Relaxed structures from a DFT study of BF3 adsorbed on amorphous SiO2 with 4.1 OH per nm²

They can include metastable forms and reference structures, such as a clean host or a free molecule. Learned potentials proposed many of the starting structures, and made any amorphous part.

A slab (BF3H12O60Si29), relaxed in r2SCAN+rVV10 with the first 34 atoms held:
105
Lattice="12.0481 0 0 -0.1842 12.0409 0 0 0 28" pbc="T T F"
H 6.495 8.504 5
H 1.397 2.37 5.221
H 5.891 4.253 5.189
H 11.44 11.547 5.236
O 0.269 11.591 5.618
O 0.771 2.226 5.933
O 8.161 3.645 6.092
H 10.633 4.226 6.212
Si 6.606 3.958 6.436
Si 6.571 8.685 6.449
Si 0.771 0.764 6.654
O 7.192 10.182 6.744
H 2.94 4.14 6.884
Si 9.444 3.98 7.027
O 5.941 2.668 7.147
O 7.549 7.546 7.092
O 5.076 8.57 7.086
O 2.237 0.405 7.21
O 6.488 5.182 7.481
O 9.145 0.083 7.704
O 11.695 0.874 7.784
O 9.067 5.368 7.81
O 3.884 10.753 7.875
O 9.703 2.679 7.951
Si 7.654 6.183 7.968
Si 7.948 10.878 8
Si 3.326 0.06 8.346
Si 10.2 1.178 8.301
Si 4.285 9.267 8.312
O 8.806 9.659 8.647
O 2.967 8.441 8.835
O 6.863 11.426 9.101
O 5.329 9.28 9.562
O 2.308 11.819 9.685
Si 3.009 4.3 8.331
O 2.998 5.894 8.472
O 4.472 1.167 8.662
Si 5.358 2.521 8.662
O 4.384 3.755 8.985
O 1.81 3.58 9.151
O 7.333 6.406 9.544
Si 2.835 7.025 9.585
O 6.533 2.645 9.793
O 10.352 1.088 9.901
Si 9.2 9.474 10.216
O 1.397 6.79 10.297
O 10.695 9.975 10.481
O 11.745 3.265 10.554
O 4.122 7.039 10.587
O 9.069 3.191 10.741
Si 1.313 3.31 10.673
O 8.997 7.963 10.726
Si 7.113 11.495 10.707
Si 10.47 2.355 10.91
Si 4.954 8.408 10.914
O 7.965 0.878 11.022
Si 7.637 2.453 10.958
Si 7.651 7.088 10.968
Si 2.01 0.283 11.139
O 8.187 10.372 11.099
O 1.964 1.915 11.22
O 0.33 11.789 11.339
O 6.404 8.005 11.477
O 1.708 4.571 11.638
O 5.877 11.367 11.748
Si 1.171 6.112 11.766
Si 11.463 10.547 11.782
O 3.992 9.278 11.868
O 7.915 6.079 12.207
O 0.291 9.306 12.315
O 2.751 11.62 12.27
O 10.705 1.817 12.405
O 11.711 6.123 12.372
O 7.196 2.79 12.492
O 1.971 7.156 12.733
O 10.413 11.185 12.858
Si 3.36 10.283 12.97
Si 1.175 8.44 13.375
Si 5.929 11.352 13.399
Si 10.371 0.643 13.465
Si 8.165 6.584 13.741
O 8.78 0.852 13.776
Si 7.484 1.818 13.766
Si 11.258 6.507 13.919
O 9.719 6.98 13.884
O 2.292 9.485 13.893
O 7.139 10.403 13.931
O 4.556 10.743 13.944
H 8.025 10.782 13.901
O 6.238 0.827 13.955
H 7.227 8.677 14.086
O 7.199 7.724 14.288
O 0.126 7.775 14.41
H 7.608 3.882 14.748
O 7.819 5.297 14.717
O 11.276 0.726 14.783
O 11.529 5.292 14.929
O 7.635 2.881 15.021
H 10.897 4.589 15.119
H 11.105 1.457 15.387
F 9.928 3.059 15.623
H 7.79 5.506 15.661
B 8.676 2.809 16.225
F 8.602 1.565 16.737
F 8.316 3.837 17.042

A slab (BF3H12O60Si29), relaxed in r2SCAN+rVV10 with the first 34 atoms held:
105
Lattice="12.0481 0 0 -0.1842 12.0409 0 0 0 28" pbc="T T F"
H 6.495 8.504 5
H 1.397 2.37 5.221
H 5.891 4.253 5.189
H 11.44 11.547 5.236
O 0.269 11.591 5.618
O 0.771 2.226 5.933
O 8.161 3.645 6.092
H 10.633 4.226 6.212
Si 6.606 3.958 6.436
Si 6.571 8.685 6.449
Si 0.771 0.764 6.654
O 7.192 10.182 6.744
H 2.94 4.14 6.884
Si 9.444 3.98 7.027
O 5.941 2.668 7.147
O 7.549 7.546 7.092
O 5.076 8.57 7.086
O 2.237 0.405 7.21
O 6.488 5.182 7.481
O 9.145 0.083 7.704
O 11.695 0.874 7.784
O 9.067 5.368 7.81
O 3.884 10.753 7.875
O 9.703 2.679 7.951
Si 7.654 6.183 7.968
Si 7.948 10.878 8
Si 3.326 0.06 8.346
Si 10.2 1.178 8.301
Si 4.285 9.267 8.312
O 8.806 9.659 8.647
O 2.967 8.441 8.835
O 6.863 11.426 9.101
O 5.329 9.28 9.562
O 2.308 11.819 9.685
Si 3.019 4.29 8.326
O 3.025 5.886 8.459
O 4.474 1.162 8.661
Si 5.361 2.515 8.659
O 4.389 3.747 8.991
O 1.816 3.555 9.126
O 7.331 6.414 9.541
Si 2.848 7.017 9.566
O 6.552 2.635 9.767
O 10.362 1.099 9.901
Si 9.175 9.487 10.224
O 1.401 6.772 10.255
O 10.655 10.016 10.505
O 11.768 3.27 10.56
O 4.123 7.039 10.584
O 9.079 3.2 10.731
Si 1.338 3.294 10.656
O 9.004 7.968 10.716
Si 7.093 11.511 10.711
Si 10.482 2.369 10.909
Si 7.648 2.457 10.938
Si 4.965 8.4 10.92
O 7.98 0.881 11.021
Si 7.673 7.079 10.969
Si 1.99 0.268 11.135
O 8.132 10.355 11.107
O 1.972 1.899 11.216
O 0.304 11.796 11.345
O 6.404 7.96 11.506
O 1.789 4.558 11.591
Si 1.204 6.079 11.716
O 5.845 11.432 11.747
Si 11.415 10.58 11.812
O 4.027 9.264 11.904
O 8.004 6.045 12.168
O 11.748 6.009 12.319
O 2.708 11.576 12.26
O 10.701 1.847 12.412
O 7.16 2.824 12.447
O 0.212 9.324 12.365
O 1.945 7.161 12.689
O 10.367 11.241 12.878
Si 3.331 10.26 12.98
Si 1.112 8.408 13.363
Si 5.872 11.421 13.403
Si 10.327 0.699 13.486
Si 8.339 6.478 13.703
O 8.744 0.952 13.801
Si 7.44 1.9 13.756
Si 11.441 6.217 13.93
H 7.432 8.629 13.88
O 2.257 9.438 13.883
O 7.041 10.441 13.948
H 7.96 10.712 13.854
O 4.496 10.805 13.949
O 6.198 0.9 13.957
O 8.186 8.037 14.014
O 9.85 6.129 14.108
O 0.061 7.662 14.355
O 7.336 5.534 14.626
H 7.404 4.01 14.703
O 11.218 0.778 14.816
O 0.077 5.062 14.821
O 7.588 3.035 14.96
H 11.534 4.379 15.156
H 11.009 1.489 15.431
F 9.907 3.201 15.543
H 7.382 5.721 15.573
B 8.658 3.038 16.16
F 8.547 1.837 16.764
F 8.311 4.132 16.895

A slab (BF3H12O60Si29), relaxed in r2SCAN+rVV10 with the first 34 atoms held:
105
Lattice="12.0481 0 0 -0.1842 12.0409 0 0 0 28" pbc="T T F"
H 6.495 8.504 5
H 1.397 2.37 5.221
H 5.891 4.253 5.189
H 11.44 11.547 5.236
O 0.269 11.591 5.618
O 0.771 2.226 5.933
O 8.161 3.645 6.092
H 10.633 4.226 6.212
Si 6.606 3.958 6.436
Si 6.571 8.685 6.449
Si 0.771 0.764 6.654
O 7.192 10.182 6.744
H 2.94 4.14 6.884
Si 9.444 3.98 7.027
O 5.941 2.668 7.147
O 7.549 7.546 7.092
O 5.076 8.57 7.086
O 2.237 0.405 7.21
O 6.488 5.182 7.481
O 9.145 0.083 7.704
O 11.695 0.874 7.784
O 9.067 5.368 7.81
O 3.884 10.753 7.875
O 9.703 2.679 7.951
Si 7.654 6.183 7.968
Si 7.948 10.878 8
Si 3.326 0.06 8.346
Si 10.2 1.178 8.301
Si 4.285 9.267 8.312
O 8.806 9.659 8.647
O 2.967 8.441 8.835
O 6.863 11.426 9.101
O 5.329 9.28 9.562
O 2.308 11.819 9.685
Si 3.007 4.296 8.331
O 2.998 5.892 8.466
O 4.472 1.166 8.663
Si 5.361 2.521 8.665
O 4.379 3.751 8.985
O 1.804 3.587 9.157
O 7.315 6.419 9.533
Si 2.847 7.023 9.579
O 6.531 2.649 9.799
O 10.347 1.088 9.902
Si 9.203 9.472 10.214
O 1.409 6.79 10.298
O 10.696 9.975 10.492
O 11.734 3.265 10.561
O 4.135 7.031 10.578
Si 1.302 3.305 10.675
O 8.996 7.959 10.713
Si 7.11 11.487 10.707
O 9.057 3.177 10.786
Si 10.463 2.344 10.927
Si 4.959 8.404 10.913
O 7.947 0.873 11.022
Si 7.616 2.446 10.985
Si 7.649 7.086 10.96
Si 2.016 0.279 11.143
O 8.196 10.373 11.101
O 1.956 1.911 11.221
O 0.343 11.77 11.357
O 6.407 8.002 11.491
O 1.699 4.566 11.648
O 5.883 11.321 11.75
Si 1.186 6.114 11.762
Si 11.454 10.547 11.799
O 3.973 9.262 11.854
O 7.926 6.039 12.156
O 0.268 9.286 12.33
O 2.771 11.624 12.269
O 10.736 1.792 12.409
O 11.723 6.131 12.371
O 7.134 2.768 12.509
O 1.979 7.153 12.741
O 10.415 11.187 12.883
Si 3.37 10.279 12.963
Si 1.189 8.446 13.372
Si 5.953 11.275 13.403
Si 10.337 0.649 13.483
O 8.749 0.882 13.737
Si 8.24 6.457 13.707
O 9.701 7.176 13.728
H 8.036 10.492 13.712
Si 7.421 1.798 13.791
Si 11.2 6.615 13.853
O 2.29 9.496 13.888
O 7.12 10.266 13.911
O 4.568 10.687 13.947
O 6.225 0.748 13.96
H 7.039 8.322 14.18
O 7.112 7.374 14.367
O 0.152 7.769 14.427
O 8.372 5.076 14.582
O 11.182 0.773 14.838
H 7.679 3.797 14.849
O 11.084 5.354 14.876
H 9.257 4.942 14.973
O 7.479 2.819 15.086
H 11.835 4.976 15.334
H 10.837 1.395 15.494
F 9.646 2.775 16.07
B 8.329 2.458 16.434
F 8.143 1.127 16.605
F 7.847 3.277 17.385

A slab (BF3H12O60Si29), relaxed in r2SCAN+rVV10 with the first 34 atoms held:
105
Lattice="12.0481 0 0 -0.1842 12.0409 0 0 0 28" pbc="T T F"
H 6.495 8.504 5
H 1.397 2.37 5.221
H 5.891 4.253 5.189
H 11.44 11.547 5.236
O 0.269 11.591 5.618
O 0.771 2.226 5.933
O 8.161 3.645 6.092
H 10.633 4.226 6.212
Si 6.606 3.958 6.436
Si 6.571 8.685 6.449
Si 0.771 0.764 6.654
O 7.192 10.182 6.744
H 2.94 4.14 6.884
Si 9.444 3.98 7.027
O 5.941 2.668 7.147
O 7.549 7.546 7.092
O 5.076 8.57 7.086
O 2.237 0.405 7.21
O 6.488 5.182 7.481
O 9.145 0.083 7.704
O 11.695 0.874 7.784
O 9.067 5.368 7.81
O 3.884 10.753 7.875
O 9.703 2.679 7.951
Si 7.654 6.183 7.968
Si 7.948 10.878 8
Si 3.326 0.06 8.346
Si 10.2 1.178 8.301
Si 4.285 9.267 8.312
O 8.806 9.659 8.647
O 2.967 8.441 8.835
O 6.863 11.426 9.101
O 5.329 9.28 9.562
O 2.308 11.819 9.685
Si 2.968 4.284 8.342
O 3.003 5.88 8.48
Si 5.333 2.518 8.633
O 4.47 1.155 8.656
O 4.333 3.72 8.997
O 1.75 3.573 9.165
O 7.371 6.43 9.547
O 6.581 2.654 9.643
Si 2.889 7.02 9.593
O 10.297 1.092 9.911
Si 9.303 9.506 10.187
O 10.875 9.823 10.349
O 1.495 6.737 10.365
O 4.189 7.047 10.575
Si 1.273 3.248 10.687
O 11.7 3.195 10.665
O 9.028 8.024 10.739
Si 7.207 11.549 10.702
O 9.007 3.232 10.792
Si 7.529 2.551 10.93
Si 5.012 8.418 10.917
Si 10.365 2.334 10.954
Si 7.703 7.121 10.968
O 8.435 10.566 11.045
O 7.869 0.985 11.12
Si 2.006 0.225 11.157
O 1.911 1.851 11.229
O 0.345 11.669 11.429
O 6.466 8.047 11.475
O 1.728 4.468 11.674
Si 11.738 10.213 11.653
O 6.002 11.26 11.745
Si 1.284 6.027 11.812
O 0.84 9.109 11.932
O 4.069 9.277 11.891
O 6.763 3.076 12.246
O 7.984 6.121 12.203
O 2.811 11.621 12.269
O 11.809 6.115 12.374
O 10.464 1.752 12.462
O 2.151 6.962 12.842
O 10.723 10.224 12.929
Si 3.493 10.324 12.978
Si 1.45 8.378 13.267
Si 6.074 11.456 13.379
Si 8.278 6.616 13.737
O 6.387 0.956 13.8
Si 6.906 2.484 13.757
O 9.817 7.111 13.805
Si 11.347 6.642 13.866
O 2.467 9.455 13.9
O 4.682 10.855 13.924
Si 9.95 1.87 13.973
O 7.281 10.56 13.994
O 8.495 2.479 14.123
H 7.378 8.701 14.102
O 0.201 7.97 14.227
O 7.292 7.751 14.285
B 10.888 10.28 14.267
H 8.101 10.956 14.304
F 9.914 0.385 14.549
O 8.05 5.285 14.656
O 6.048 3.329 14.813
F -0.071 10.813 14.808
O 10.964 2.759 14.884
H 6.382 4.231 14.919
H 11.3 4.625 14.902
O 11.616 5.535 15.002
H 11.822 2.383 15.102
F 9.937 9.841 15.072
H 8.409 5.326 15.547
